Relaxed structures from a DFT study of the gas-phase protolysis RhCl3 + HCOOH → Rh(HCOO)Cl2 + HCl

They can include metastable forms and fragments. Learned potentials proposed many of the starting structures.

A free molecule (1 C, 2 Cl, 1 H, 2 O and 1 Rh atoms, triplet), relaxed in ωB97X-D3(BJ):
7
pbc="F F F"
Rh 0.703 0.22 -0.604
Cl 2.651 -0.709 -0.915
Cl 0.845 1.812 -2.087
O -1.191 0.633 0.134
C -1.089 -0.343 0.936
H -1.904 -0.599 1.635
O -0.015 -1.014 0.901

A free molecule (1 C, 2 Cl, 1 H, 2 O and 1 Rh atoms, singlet), relaxed in ωB97X-D3(BJ):
7
pbc="F F F"
Rh -0.009 -0.619 0.93
Cl 0.243 -0.202 3.069
Cl 2.111 -0.792 0.411
O -0.507 -0.83 -1.149
C -0.598 0.414 -1.16
H -0.848 1.005 -2.058
O -0.391 1.024 -0.043

The reactants' complex (1 C, 3 Cl, 2 H, 2 O and 1 Rh atoms, singlet), relaxed in ωB97X-D3(BJ):
9
pbc="F F F"
Rh 0.279 -1.505 0.237
Cl 1.086 -0.915 -1.714
Cl 0.049 -3.651 -0.192
Cl -1.838 -1.003 -0.133
O 0.77 0.417 0.968
C 0.396 1.523 0.582
H 0.911 2.433 0.933
O -0.588 1.771 -0.226
H -1.064 0.93 -0.456
